Relaxed point defects in Ba2TiZr2O8 (Cm)

Each is one defect in a periodic cell, named by the atoms that it adds and removes. Nearby atoms may have rearranged, and its site needn't be the most stable one. Unless it was free, the lattice is the bulk crystal's, which may come from another functional.

One O vacancy (Ba18O71Ti9Zr18, charge +2), loosely relaxed in r2SCAN:
116
Lattice="6.262 10.6378 0.0195 -6.262 10.6378 -0.0195 -4.1579 0 12.244" pbc="T T T"
O -4.277 10.638 0.002
O -0.23 10.638 0.008
O -2.222 8.759 0.081
Ti -6.145 10.638 0.063
Ti 2.217 10.639 0.085
O -2.224 12.518 0.082
O -0.019 3.817 2.025
O -2.087 6.824 2.011
O 2.07 6.823 2.017
Ba -4.236 8.59 2.018
Ba 0.037 8.651 2.023
O -6.287 10.638 1.968
O 2.037 10.639 1.958
Ba 0.035 12.626 2.022
Ba -4.236 12.683 2.02
O -2.089 14.453 2.01
O 2.069 14.453 2.017
O -0.021 17.46 2.025
Ba 4.17 8.656 2.062
Ba 4.172 12.622 2.062
O -2.21 8.762 3.938
O -2.211 12.514 3.937
O -4.2 6.273 4.043
Zr -2.109 6.574 4.043
O -6.331 8.695 4.038
O 2.014 8.682 4.048
O -4.285 10.637 4.029
O -0.195 10.639 4.021
O -6.331 12.58 4.038
O 2.013 12.596 4.048
Zr -2.11 14.7 4.044
O -4.201 15.005 4.043
Zr -0.035 4.092 4.079
O -2.113 4.414 4.052
O -0.021 6.262 4.061
Zr 2.068 6.556 4.065
Ti -6.137 10.638 4.077
O 4.05 10.639 4.078
Zr 2.067 14.724 4.065
O -0.023 15.013 4.06
O -2.112 16.862 4.052
Zr -0.033 17.183 4.08
Ti 2.207 10.639 4.162
Ti -2.013 10.638 4.345
O 2.029 10.64 6.031
Ba -2.096 1.985 6.113
O -4.175 3.828 6.089
O -0.013 3.81 6.112
O -2.079 6.883 6.073
Ba -4.177 8.615 6.112
Ba 0.058 8.647 6.14
O -6.281 10.637 6.06
O -2.107 10.637 6.131
Ba 0.055 12.631 6.141
Ba -4.177 12.659 6.11
O -2.082 14.394 6.073
O -4.175 17.447 6.089
O -0.014 17.466 6.113
Ba -2.099 19.292 6.112
Ti -6.148 10.638 8.017
Zr -4.187 4.096 8.134
O -2.1 4.389 8.147
O -0.009 6.24 8.142
O -4.185 6.279 8.13
Zr -6.28 6.57 8.143
Zr -2.086 6.569 8.131
O -6.34 8.701 8.107
O -2.143 8.693 8.144
O 2.026 8.677 8.142
O -8.483 10.638 8.104
O -4.322 10.638 8.11
O -6.338 12.574 8.107
O -2.145 12.582 8.144
O 2.027 12.601 8.142
Zr -6.281 14.705 8.142
Zr -2.085 14.707 8.131
O -4.185 14.998 8.13
O -0.009 15.036 8.143
O -2.099 16.887 8.147
Zr -4.186 17.183 8.134
O -0.098 10.639 8.182
Ti -1.941 10.638 8.283
Ti 2.195 10.639 8.266
O -6.302 10.637 10.125
O -2.124 10.638 10.148
O 2.078 10.639 10.148
O -4.181 3.828 10.18
O -2.075 6.813 10.171
O -6.26 6.895 10.189
Ba -8.381 8.636 10.156
Ba -4.116 8.646 10.167
Ba 0.03 8.653 10.226
Ba -8.378 12.639 10.154
Ba -4.118 12.629 10.168
Ba 0.029 12.625 10.226
O -6.26 14.382 10.188
O -2.077 14.462 10.171
O -4.182 17.449 10.18
Ti -6.206 10.638 11.92
O -4.223 1.951 12.216
Zr -4.197 4.098 12.221
O -6.275 4.415 12.212
O -2.103 4.373 12.233
O -4.187 6.273 12.215
Zr -6.278 6.578 12.224
Zr -2.092 6.557 12.219
O -2.145 8.687 12.206
O -0.099 10.639 12.249
O -2.146 12.59 12.206
Zr -6.277 14.695 12.224
Zr -2.092 14.72 12.218
O -4.187 15.003 12.215
O -6.274 16.861 12.212
O -2.103 16.903 12.233
Zr -4.195 17.179 12.221
O -4.224 19.326 12.217

One O vacancy (Ba18O71Ti9Zr18, charge +1, atomic moments summing to 0.9 μB), loosely relaxed in r2SCAN:
116
Lattice="6.262 10.6378 0.0195 -6.262 10.6378 -0.0195 -4.1579 0 12.244" pbc="T T T"
Ti -6.172 10.638 0.043
O -0.235 10.638 0.028
O -2.206 8.743 0.081
Ti 2.214 10.639 0.077
O -2.207 12.533 0.081
O -0.015 3.82 2.02
O -2.095 6.813 2.012
O 2.071 6.829 2.018
Ba -4.243 8.626 2.024
Ba 0.032 8.661 2.033
O -6.256 10.638 1.971
O 2.06 10.639 1.969
Ba -4.241 12.648 2.024
Ba 0.029 12.616 2.032
O 2.07 14.447 2.017
O -2.096 14.463 2.012
O -0.017 17.455 2.021
Ba 4.181 8.665 2.058
Ba 4.182 12.613 2.058
O -4.201 6.263 4.045
Zr -2.111 6.577 4.048
O -6.32 8.678 4.041
O -2.189 8.732 3.954
O 2.019 8.685 4.048
Ti -6.175 10.638 4.044
O -4.2 10.637 4.024
O -0.23 10.639 3.998
O -2.19 12.543 3.954
O -6.32 12.597 4.041
O 2.018 12.593 4.048
Zr -2.112 14.698 4.048
O -4.202 15.014 4.044
Zr -0.034 4.088 4.077
O -2.113 4.405 4.054
O -0.022 6.264 4.061
Zr 2.068 6.559 4.064
Ti 2.207 10.639 4.143
O 4.068 10.639 4.077
Zr 2.067 14.72 4.064
O -0.023 15.011 4.061
O -2.113 16.87 4.054
Zr -0.032 17.188 4.078
Ti -2.084 10.638 4.337
O 2.038 10.639 6.034
Ba -2.084 1.97 6.107
O -4.177 3.818 6.086
O -0.015 3.821 6.114
O -2.086 6.874 6.081
Ba -4.197 8.644 6.108
Ba 0.04 8.669 6.129
O -6.244 10.638 6.083
O -2.111 10.637 6.132
Ba -4.196 12.631 6.107
Ba 0.038 12.609 6.129
O -2.088 14.402 6.081
O -4.177 17.457 6.087
O -0.016 17.456 6.114
Ba -2.086 19.307 6.107
Ti -6.161 10.638 8.012
Zr -4.191 4.091 8.13
O -2.103 4.386 8.145
O -0.014 6.245 8.145
O -4.189 6.269 8.132
Zr -6.281 6.572 8.144
Zr -2.094 6.57 8.132
O -6.329 8.691 8.117
O 2.026 8.679 8.139
O -8.468 10.638 8.099
O -4.271 10.638 8.138
O -6.328 12.585 8.117
O 2.026 12.598 8.139
Zr -6.282 14.703 8.144
Zr -2.093 14.706 8.132
O -4.189 15.008 8.132
O -0.014 15.032 8.145
O -2.103 16.889 8.145
Zr -4.19 17.187 8.13
O -2.144 8.686 8.15
O -0.111 10.638 8.179
Ti 2.186 10.639 8.246
O -2.145 12.59 8.151
Ti -1.992 10.638 8.282
O -6.289 10.637 10.139
O 2.096 10.639 10.146
O -4.183 3.825 10.175
O -2.079 6.816 10.175
O -6.264 6.885 10.19
Ba -8.381 8.647 10.154
Ba -4.132 8.655 10.17
Ba 0.024 8.665 10.215
O -2.114 10.638 10.168
Ba -8.379 12.629 10.153
Ba -4.133 12.621 10.171
Ba 0.024 12.612 10.214
O -6.264 14.392 10.19
O -2.081 14.46 10.175
O -4.183 17.452 10.175
Ti -6.237 10.638 11.935
O -4.22 1.958 12.211
Zr -4.197 4.093 12.218
O -6.276 4.409 12.212
O -2.105 4.377 12.23
O -4.188 6.271 12.215
Zr -6.28 6.577 12.227
Zr -2.095 6.559 12.22
O -2.142 8.688 12.21
O -8.394 10.638 12.228
O -0.081 10.639 12.248
O -2.142 12.589 12.21
Zr -6.279 14.697 12.227
Zr -2.095 14.718 12.219
O -4.188 15.005 12.215
O -6.276 16.867 12.212
O -2.104 16.9 12.23
Zr -4.196 17.183 12.218
O -4.221 19.318 12.211

One Ba vacancy (Ba17O72Ti9Zr18, charge -2), loosely relaxed in r2SCAN:
116
Lattice="6.262 10.6378 0.0195 -6.262 10.6378 -0.0195 -4.1579 0 12.244" pbc="T T T"
Zr 0.004 4.027 0.021
Zr -2.148 14.67 0.008
Ti 2.152 10.639 0.094
Ti -6.102 10.674 0.131
Ti -2.019 10.664 0.141
O -0.149 3.873 2.011
O -2.108 6.805 2.006
O 2.076 6.818 2.017
Ba -0.003 8.648 2.048
Ba -4.157 8.705 2.043
O -6.334 10.596 1.965
O -2.067 10.593 1.975
O 2.009 10.633 1.958
Ba -0.022 12.616 2.046
O -1.969 14.527 2.002
O 2.077 14.46 2.015
O -0.003 17.459 2.011
Ba 4.182 8.665 2.051
Ba 4.188 12.598 2.055
Zr 0.017 4.021 4.017
O -0.019 6.243 4.049
O -6.332 8.681 4.023
O -2.152 8.668 4.04
O 1.998 8.682 4.044
O -6.414 12.575 4.048
O 1.995 12.595 4.047
Zr -2.146 14.666 4
O -2.114 16.901 4.038
O -2.11 4.369 4.075
O -4.194 6.251 4.05
Zr -2.097 6.54 4.054
Zr 2.061 6.564 4.073
O -4.274 10.606 4.105
O -0.126 10.613 4.069
O 3.998 10.626 4.065
Ti -6.097 10.665 4.103
Ti -1.992 10.658 4.139
O -2.049 12.59 4.073
Zr 2.06 14.714 4.07
O -0.026 15.023 4.077
O -4.196 15.052 4.074
Zr -0.029 17.188 4.056
Ti 2.159 10.638 4.171
O -6.308 10.638 6.007
O -2.13 10.632 6.032
O 2.028 10.639 6.044
Ba -2.067 1.979 6.109
O -4.183 3.812 6.092
O -0.001 3.817 6.095
O -2.094 6.816 6.095
Ba -4.171 8.658 6.104
Ba -0.006 8.669 6.115
Ba -4.165 12.613 6.069
Ba -0.005 12.63 6.111
O -2.102 14.469 6.089
O -4.178 17.477 6.09
O -0.012 17.454 6.098
Ba -2.063 19.322 6.103
O -2.106 4.389 8.135
O -4.194 6.256 8.133
O -0.019 6.266 8.139
Zr -6.28 6.562 8.124
Zr -2.108 6.567 8.139
O -6.336 8.677 8.095
O -2.164 8.686 8.112
O 2.006 8.69 8.13
O -8.478 10.64 8.11
O -4.304 10.639 8.116
O -0.139 10.643 8.146
O -6.337 12.595 8.099
O -2.168 12.593 8.101
O 2.011 12.592 8.131
Zr -6.281 14.713 8.123
Zr -2.111 14.715 8.122
O -4.194 15.032 8.127
O -0.019 15.017 8.142
O -2.107 16.899 8.134
Zr -4.194 17.212 8.136
Zr -4.189 4.071 8.15
Ti -6.161 10.642 8.21
Ti -1.994 10.642 8.229
Ti 2.195 10.645 8.26
O -6.308 10.634 10.068
O -2.142 10.641 10.1
O 2.057 10.642 10.115
O -4.172 3.8 10.175
O -6.261 6.823 10.159
O -2.09 6.843 10.171
Ba -8.33 8.666 10.2
Ba -4.182 8.681 10.21
Ba 0.019 8.689 10.235
Ba -8.32 12.602 10.236
Ba -4.18 12.614 10.204
Ba 0.009 12.613 10.228
O -2.092 14.442 10.166
O -6.271 14.457 10.158
O -4.18 17.475 10.168
O -4.311 1.928 12.18
O -6.273 4.373 12.173
O -2.1 4.414 12.183
O -4.185 6.244 12.217
Zr -6.268 6.546 12.214
Zr -2.101 6.566 12.218
O -6.323 8.675 12.198
O -2.17 8.685 12.204
O -8.437 10.606 12.188
O -4.304 10.615 12.219
O -0.162 10.632 12.241
O -6.224 12.587 12.167
O -2.174 12.593 12.201
Zr -2.103 14.714 12.218
O -4.188 15.03 12.182
O -6.278 16.901 12.208
O -2.101 16.891 12.205
Zr -4.195 17.202 12.222
O -4.236 19.334 12.2

One Zr vacancy (Ba18O72Ti9Zr17, charge -4), loosely relaxed in r2SCAN:
116
Lattice="6.262 10.6378 0.0195 -6.262 10.6378 -0.0195 -4.1579 0 12.244" pbc="T T T"
O -4.265 10.609 -0.012
O 4.055 10.635 0.012
Ti -6.146 10.63 0.1
Ti -2.051 10.594 0.093
Ti 2.211 10.606 0.097
Ba -4.281 12.78 1.917
Ba 4.323 12.796 1.919
O -2.105 6.765 2.012
O 2.08 6.769 2.007
Ba -4.148 8.621 1.992
Ba 0.003 8.629 1.98
Ba 4.164 8.622 2.007
O -6.29 10.591 2
O -2.157 10.638 1.977
O 2.031 10.627 1.978
Ba -0.005 12.585 2.014
O -2.054 14.466 2.033
O 2.035 14.451 2.025
O -0.009 17.429 2.03
O 0.016 3.807 2.208
Zr 2.078 6.578 4.048
O -6.34 8.66 4.04
O -2.187 8.678 4.022
O 2.024 8.675 4.011
O -0.17 10.641 4.046
O 4.062 10.635 4.047
O -2.186 12.598 4.036
O 2.003 12.578 4.012
Zr -0.019 4.13 4.066
O -2.127 4.409 4.089
O -4.202 6.264 4.059
O -0.022 6.308 4.09
Zr -2.12 6.575 4.054
O -4.297 10.63 4.058
Ti -6.152 10.66 4.114
Ti -2.021 10.65 4.128
Ti 2.229 10.657 4.106
O -6.34 12.558 4.082
Zr -2.107 14.709 4.06
Zr 2.062 14.709 4.057
O -0.024 15.024 4.087
O -4.169 15.05 4.096
O -2.103 16.907 4.058
Zr -0.022 17.213 4.07
O -4.187 3.742 6.031
O -6.314 10.609 6.028
O -2.142 10.63 6.02
O 2.051 10.614 5.987
Ba -2.071 1.968 6.119
O -2.093 6.845 6.096
Ba -4.183 8.688 6.136
Ba 0.017 8.688 6.105
Ba -4.183 12.598 6.114
Ba 0.025 12.589 6.122
O -2.086 14.427 6.096
O -4.175 17.47 6.073
O -0.011 17.458 6.114
Ba -2.075 19.32 6.115
O 0.016 3.755 6.153
Zr -4.19 4.124 8.12
O -2.084 4.424 8.083
O -4.193 6.302 8.101
O -0.014 6.277 8.134
Zr -6.29 6.573 8.149
O -6.354 8.671 8.136
O -2.156 8.695 8.136
O 2.004 8.677 8.109
O -8.46 10.621 8.114
O -4.335 10.645 8.149
O 2.013 12.539 8.073
O -6.358 12.587 8.137
O -2.174 12.584 8.109
Zr -6.281 14.718 8.131
Zr -2.109 14.708 8.141
O -4.188 15.034 8.104
O -0.039 15.04 8.102
O -2.11 16.902 8.13
Zr -4.192 17.218 8.128
Zr -2.097 6.586 8.151
O -0.123 10.636 8.15
Ti -6.201 10.657 8.26
Ti -1.957 10.658 8.276
Ti 2.208 10.653 8.279
O -4.165 3.788 9.973
O -6.322 10.634 10.115
O -2.118 10.644 10.125
O 2.07 10.599 10.12
O -6.263 6.769 10.179
O -2.09 6.782 10.18
Ba -8.309 8.633 10.248
Ba -4.176 12.584 10.231
O -2.124 14.44 10.153
O -6.222 14.453 10.156
O -4.173 17.446 10.152
Ba -4.167 8.647 10.268
Ba -0.003 8.636 10.267
Ba -8.464 12.778 10.329
Ba 0.156 12.774 10.341
O -4.237 1.756 12.2
O -6.386 4.346 12.205
O -1.977 4.353 12.225
Zr -6.152 6.346 12.221
Zr -2.216 6.349 12.223
O -4.185 6.733 12.222
O -6.378 8.703 12.208
O -2.077 8.719 12.203
O -4.324 10.618 12.229
O -6.306 12.597 12.207
O -2.176 12.587 12.207
Zr -6.252 14.718 12.217
Zr -2.113 14.712 12.221
O -4.181 15.04 12.206
O -6.267 16.917 12.206
O -2.099 16.915 12.218
Zr -4.181 17.19 12.219
O -4.252 19.271 12.201

One Zr vacancy (Ba18O72Ti9Zr17, charge -3, atomic moments summing to 0.8 μB), loosely relaxed in r2SCAN:
116
Lattice="6.262 10.6378 0.0195 -6.262 10.6378 -0.0195 -4.1579 0 12.244" pbc="T T T"
O 2.172 4.347 0.018
O -4.269 10.609 -0.01
Zr -2.098 14.721 0.011
Ti -6.149 10.634 0.074
Ti -2.03 10.589 0.082
Ti 2.195 10.595 0.078
Ba -4.196 12.686 1.938
Ba 4.229 12.707 1.931
O -2.091 6.757 2
O 2.064 6.756 2
Ba -4.141 8.607 1.962
Ba 0.007 8.625 1.973
Ba 4.157 8.611 1.984
O -6.301 10.59 2.006
O -2.142 10.637 1.97
O 2.029 10.628 1.97
Ba 0.005 12.587 2.016
O 2.034 14.457 2.035
O -0.009 17.441 2.032
O -2.051 14.459 2.054
O 0.013 3.589 2.272
Zr -2.131 6.592 4.037
Zr 2.092 6.592 4.036
O -6.324 8.687 4.033
O -2.189 8.684 4.011
O 2.027 8.678 4.003
Ti -6.152 10.615 4.049
O -4.299 10.638 4.022
O -0.161 10.643 4.049
O 4.059 10.642 4.021
O -2.188 12.596 4.039
O 2.013 12.581 4.008
O -6.324 12.677 3.966
O -2.109 4.423 4.104
O -4.2 6.267 4.05
O -0.021 6.29 4.072
Ti -2.008 10.648 4.126
Ti 2.223 10.655 4.103
Zr -2.113 14.711 4.078
Zr 2.07 14.712 4.066
O -0.024 15.032 4.097
O -4.186 15.063 4.106
O -2.102 16.909 4.055
Zr -0.021 17.199 4.06
Zr -0.019 4.168 4.227
O -6.325 10.696 5.943
O -4.186 3.746 6.033
O -2.141 10.628 6.017
O 2.062 10.616 5.984
Ba -2.095 1.955 6.126
O -2.078 6.849 6.082
Ba -4.183 8.697 6.136
Ba 0.022 8.694 6.108
Ba -4.173 12.571 6.122
Ba 0.029 12.595 6.131
O -2.095 14.425 6.102
O -4.188 17.471 6.066
O -0.013 17.482 6.096
Ba -2.076 19.334 6.111
O 0.013 3.75 6.173
Zr -4.192 4.132 8.125
O -2.08 4.424 8.086
O -4.193 6.31 8.085
O -0.014 6.271 8.135
Zr -6.293 6.58 8.13
Zr -2.096 6.589 8.135
O -6.363 8.696 8.109
O -2.156 8.701 8.13
O 2.01 8.682 8.113
O -8.455 10.627 8.122
O -4.352 10.654 8.146
O 2.019 12.539 8.083
O -2.172 12.583 8.115
Zr -2.11 14.713 8.148
O -4.196 15.031 8.113
O -0.042 15.052 8.094
O -2.112 16.904 8.119
Zr -4.193 17.22 8.12
O -0.116 10.638 8.158
O -6.368 12.597 8.156
Zr -6.283 14.719 8.198
Ti -6.214 10.667 8.295
Ti -1.948 10.66 8.28
Ti 2.21 10.656 8.291
O -4.172 3.803 9.979
O -6.32 10.636 10.132
O -2.122 10.643 10.127
O 2.074 10.6 10.135
O -4.177 17.442 10.149
O -6.264 6.785 10.159
O -2.086 6.779 10.168
Ba -8.315 8.629 10.246
Ba -4.161 8.64 10.249
Ba -4.162 12.591 10.242
O -2.12 14.449 10.159
O -6.23 14.464 10.184
Ba -0.003 8.633 10.262
Ba 0.152 12.781 10.348
Ba -8.479 12.793 10.356
O -4.252 1.753 12.214
O -6.381 4.349 12.227
Zr -6.154 6.35 12.2
Zr -2.213 6.346 12.205
O -4.184 6.714 12.214
O -6.37 8.705 12.201
O -2.083 8.709 12.199
O -4.309 10.613 12.219
O -0.116 10.626 12.248
O -6.294 12.597 12.216
O -2.17 12.59 12.213
Zr -2.11 14.719 12.231
O -4.183 15.036 12.218
O -6.268 16.915 12.21
O -2.099 16.92 12.212
Zr -4.182 17.187 12.211
O -4.255 19.268 12.201

One Ti vacancy (Ba18O72Ti8Zr18, charge -4), loosely relaxed in r2SCAN:
116
Lattice="6.262 10.6378 0.0195 -6.262 10.6378 -0.0195 -4.1579 0 12.244" pbc="T T T"
Ti -2.081 10.637 0.1
Ti 2.034 10.638 0.119
Ba -4.306 8.751 1.922
Ba 4.294 8.758 1.946
Ba -4.305 12.522 1.923
Ba 4.295 12.518 1.945
O -2.152 6.822 2.016
O 2.114 6.834 2.015
Ba -0.022 8.655 2.032
O -2.081 10.636 2.003
O 1.985 10.639 2.028
Ba -0.024 12.621 2.031
O 2.114 14.441 2.015
O -2.153 14.454 2.017
O -0.019 3.908 2.056
O -0.021 17.367 2.056
O -6.33 10.637 2.3
O -0.032 6.298 4.048
Zr -2.135 6.576 4.048
Zr 2.074 6.586 4.047
O -2.173 8.677 4.044
O -2.174 12.597 4.044
Zr -2.135 14.697 4.048
Zr 2.074 14.693 4.047
O -0.032 14.977 4.048
Zr -0.026 4.094 4.074
O -2.111 4.392 4.069
O -4.206 6.231 4.068
O -6.303 8.633 4.106
O 1.998 8.685 4.055
Ti -6.128 10.637 4.093
O -4.252 10.637 4.1
Ti -2.019 10.637 4.148
O -0.155 10.638 4.079
Ti 2.177 10.638 4.124
O 4.016 10.639 4.11
O -6.302 12.642 4.106
O 1.998 12.591 4.055
O -4.206 15.046 4.067
O -2.111 16.882 4.069
Zr -0.025 17.18 4.074
O -2.141 10.637 6.032
O 2.003 10.639 6.021
Ba -2.064 1.977 6.111
O -4.185 3.835 6.061
O -0.018 3.867 6.127
O -2.101 6.823 6.093
Ba -4.187 8.659 6.118
Ba 0.003 8.662 6.115
O -6.329 10.637 6.115
Ba -4.186 12.615 6.116
Ba 0 12.614 6.115
O -2.102 14.453 6.093
O -4.185 17.439 6.061
O -0.02 17.408 6.127
Ba -2.066 19.299 6.11
Zr -4.193 4.081 8.122
O -2.113 4.409 8.12
O -4.197 6.281 8.141
O -0.02 6.258 8.128
O -6.329 8.661 8.108
O -2.167 8.685 8.099
O 2.03 8.651 8.083
O -8.455 10.638 8.06
O -4.294 10.637 8.098
O -0.141 10.638 8.102
Ti 2.198 10.639 8.148
O -6.328 12.614 8.108
O -2.169 12.59 8.099
O 2.03 12.626 8.083
O -4.197 14.996 8.141
O -0.02 15.017 8.128
O -2.113 16.866 8.12
Zr -4.193 17.196 8.122
Zr -6.298 6.568 8.15
Zr -2.101 6.587 8.152
Ti -6.17 10.637 8.166
Ti -1.995 10.638 8.232
Zr -6.299 14.706 8.15
Zr -2.1 14.688 8.152
O 2.028 10.638 9.92
O -4.178 3.89 10.134
O -6.265 10.637 10.055
O -2.151 10.638 10.076
O -4.179 17.385 10.134
O -6.314 6.828 10.179
O -2.057 6.846 10.174
Ba -4.184 8.685 10.214
Ba -4.185 12.59 10.216
O -6.314 14.448 10.178
O -2.058 14.429 10.174
Ba -8.435 8.769 10.272
Ba 0.113 8.759 10.311
Ba -8.433 12.505 10.27
Ba 0.112 12.518 10.311
O -4.173 2.159 12.225
Zr -4.173 4.094 12.217
O -6.266 4.394 12.205
O -2.088 4.413 12.223
O -4.178 6.35 12.221
Zr -6.273 6.572 12.22
Zr -2.083 6.592 12.224
O -6.208 8.654 12.216
O -2.175 8.667 12.221
O -8.052 10.637 12.197
O -4.19 10.637 12.197
O -0.319 10.638 12.221
O -6.209 12.62 12.216
O -2.175 12.609 12.221
Zr -6.272 14.702 12.22
Zr -2.083 14.685 12.224
O -4.178 14.925 12.221
O -6.266 16.881 12.205
O -2.088 16.863 12.223
Zr -4.172 17.181 12.217
O -4.174 19.117 12.226

One Ti vacancy (Ba18O72Ti8Zr18, charge -3, atomic moments summing to 0.9 μB), loosely relaxed in r2SCAN:
116
Lattice="6.262 10.6378 0.0195 -6.262 10.6378 -0.0195 -4.1579 0 12.244" pbc="T T T"
Ti -2.079 10.637 0.094
Ti 2.026 10.638 0.117
Ba -4.267 8.759 1.924
Ba 4.254 8.764 1.948
Ba -4.265 12.514 1.924
Ba 4.254 12.513 1.947
O -2.151 6.821 2.014
O 2.111 6.83 2.017
Ba -0.025 8.658 2.033
O -2.075 10.636 2
O 1.982 10.639 2.031
Ba -0.027 12.617 2.032
O 2.11 14.445 2.018
O -2.151 14.455 2.014
O -0.018 3.863 2.053
O -0.02 17.412 2.053
O -6.33 10.638 2.292
O -0.031 6.281 4.044
Zr -2.135 6.578 4.048
Zr 2.075 6.585 4.047
O -2.172 8.678 4.043
O -2.172 12.597 4.043
Zr -2.136 14.695 4.047
Zr 2.075 14.693 4.047
O -0.032 14.995 4.044
Zr -0.026 4.097 4.077
O -2.109 4.391 4.068
O -4.207 6.233 4.065
O -6.305 8.645 4.099
O 2.001 8.683 4.058
Ti -6.126 10.637 4.089
O -4.257 10.637 4.097
Ti -2.012 10.637 4.143
O -0.152 10.638 4.081
Ti 2.171 10.638 4.124
O 4.013 10.639 4.109
O -6.304 12.63 4.098
O 2 12.593 4.058
O -4.208 15.043 4.065
O -2.108 16.883 4.068
Zr -0.024 17.178 4.078
O -2.138 10.637 6.029
O 2.002 10.639 6.027
Ba -2.084 1.971 6.113
O -4.189 3.832 6.067
O -0.017 3.834 6.122
O -2.099 6.818 6.092
Ba -4.167 8.662 6.118
Ba -0.003 8.665 6.115
O -6.327 10.637 6.112
Ba -4.166 12.611 6.117
Ba -0.006 12.611 6.116
O -2.1 14.458 6.092
O -4.188 17.443 6.067
O -0.019 17.442 6.122
Ba -2.086 19.305 6.113
Zr -4.192 4.08 8.12
O -2.112 4.404 8.121
O -0.018 6.247 8.128
O -4.198 6.274 8.142
O -6.328 8.668 8.101
O -2.165 8.683 8.1
O 2.031 8.652 8.091
O -8.458 10.638 8.062
O -4.292 10.637 8.094
O -0.141 10.638 8.103
O -6.326 12.607 8.101
O -2.167 12.592 8.1
O 2.031 12.625 8.091
O -4.198 15.003 8.142
O -0.018 15.028 8.128
O -2.112 16.871 8.121
Zr -4.192 17.198 8.12
Zr -6.297 6.57 8.155
Zr -2.1 6.584 8.152
Ti -6.162 10.637 8.163
Ti -1.994 10.638 8.229
Ti 2.195 10.639 8.153
Zr -6.299 14.704 8.155
Zr -2.099 14.69 8.152
O 2.028 10.639 9.929
O -4.181 3.861 10.145
O -6.26 10.637 10.052
O -2.153 10.637 10.075
O -4.182 17.415 10.146
O -6.312 6.838 10.174
O -2.058 6.842 10.175
Ba -4.179 8.686 10.214
Ba -4.179 12.587 10.216
O -6.311 14.438 10.173
O -2.059 14.433 10.174
Ba -8.419 8.779 10.269
Ba 0.089 8.767 10.304
Ba -8.417 12.496 10.268
Ba 0.087 12.51 10.304
O -4.173 2.156 12.234
Zr -4.175 4.11 12.214
O -6.266 4.398 12.208
O -2.09 4.408 12.225
O -4.179 6.342 12.223
Zr -6.273 6.577 12.219
Zr -2.084 6.589 12.223
O -6.205 8.655 12.213
O -2.174 8.664 12.223
O -8.05 10.637 12.197
O -4.188 10.637 12.196
O -0.326 10.638 12.223
O -6.205 12.619 12.213
O -2.175 12.612 12.223
Zr -6.272 14.696 12.219
Zr -2.083 14.687 12.223
O -4.178 14.934 12.222
O -6.266 16.876 12.208
O -2.09 16.867 12.225
Zr -4.174 17.166 12.214
O -4.173 19.119 12.234

One interstitial O atom (Ba18O73Ti9Zr18, charge -2), loosely relaxed in r2SCAN:
118
Lattice="6.262 10.6378 0.0195 -6.262 10.6378 -0.0195 -4.1579 0 12.244" pbc="T T T"
Zr -0.087 4.167 0
O -2.132 4.312 0.036
O -4.325 10.668 -0.001
O -0.077 10.705 0.014
O 4.007 10.657 0.029
Zr -2.036 14.806 -0.006
O 0.002 14.933 0.042
O -4.205 7.738 0.126
Ti -6.175 10.637 0.108
Ti -1.936 10.637 0.102
Ti 2.166 10.586 0.147
O 0.011 3.828 2.042
O -2.176 6.784 1.999
O 2.088 6.811 2.036
Ba -0.023 8.583 2.008
Ba 4.221 8.604 2.026
O 2.039 10.596 2.02
O -6.316 10.669 1.995
O -2.104 10.665 1.99
Ba -4.157 12.66 2.004
O -2.109 14.474 2.039
O 0.06 17.432 2.02
Ba -0.01 12.623 2.057
Ba 4.207 12.608 2.065
O 2.085 14.439 2.05
Ba -4.166 8.813 2.252
O -0.017 6.266 4.047
Zr -2.107 6.563 4.037
Zr -0.018 4.088 4.08
O -2.104 4.389 4.064
O -4.187 6.258 4.093
Zr 2.077 6.571 4.076
O -6.334 8.7 4.056
O -2.113 8.685 4.053
O 2.026 8.674 4.082
O -0.093 10.645 4.079
O 4.048 10.636 4.098
O -4.34 10.735 4.138
O -6.389 12.618 4.056
O -2.12 12.601 4.055
O 2.029 12.594 4.066
Zr -2.096 14.723 4.079
Zr 2.07 14.714 4.082
O -4.188 15.02 4.07
O -0.013 15.03 4.075
O -2.096 16.906 4.054
Zr -0.003 17.209 4.056
Ti 2.192 10.632 4.166
Ti -6.192 10.679 4.175
Ti -1.929 10.654 4.168
O -2.108 10.611 6.018
O 2.037 10.65 6.047
O -6.338 10.664 6.048
Ba -2.084 2.005 6.144
O -4.179 3.826 6.103
O 0.011 3.841 6.117
O -2.092 6.808 6.086
Ba 0.022 8.648 6.128
Ba -4.164 8.669 6.136
Ba -4.153 12.625 6.126
Ba 0.016 12.623 6.139
O -2.087 14.459 6.109
O -4.17 17.44 6.101
O -0.009 17.466 6.11
Ba -2.083 19.31 6.126
O -2.155 12.537 8.026
O -2.099 4.377 8.146
O -4.189 6.267 8.129
O -0.005 6.265 8.137
Zr -6.285 6.573 8.141
Zr -2.096 6.568 8.138
O -6.341 8.706 8.085
O -2.151 8.669 8.095
O 2.052 8.695 8.107
O -4.306 10.633 8.116
O -0.102 10.622 8.136
O -8.484 10.708 8.083
O -6.309 12.615 8.115
O 1.991 12.615 8.137
Zr -4.193 4.088 8.162
Ti -1.963 10.632 8.248
Ti -6.151 10.654 8.222
Ti 2.185 10.658 8.244
Zr -6.267 14.721 8.156
Zr -2.094 14.681 8.18
O -4.178 15.025 8.162
O -0.012 15.034 8.158
O -2.097 16.866 8.164
Zr -4.17 17.211 8.161
Ba -8.337 8.799 10.095
O -2.115 10.618 10.089
O -6.291 10.663 10.096
O 2.064 10.653 10.105
O -2.059 14.156 10.108
O -4.178 3.836 10.188
O -2.08 6.808 10.171
O -6.238 6.886 10.152
Ba -4.158 8.625 10.238
Ba -4.19 12.571 10.207
Ba 0.064 12.552 10.243
O -6.251 14.481 10.182
O -4.203 17.527 10.166
Ba 0.023 8.635 10.256
Ba -8.326 12.66 10.255
O -2.1 16.327 11.552
O -4.257 1.963 12.219
O -2.094 4.372 12.238
O -4.195 6.265 12.233
Zr -2.087 6.526 12.224
Zr -6.598 6.634 12.175
O -2.161 8.661 12.217
O -6.045 8.758 12.193
O -2.18 12.472 12.224
O -6.305 12.612 12.213
Zr -2.089 14.517 12.226
O -6.248 16.911 12.224
Zr -3.853 17.291 12.193
O -4.451 19.415 12.209
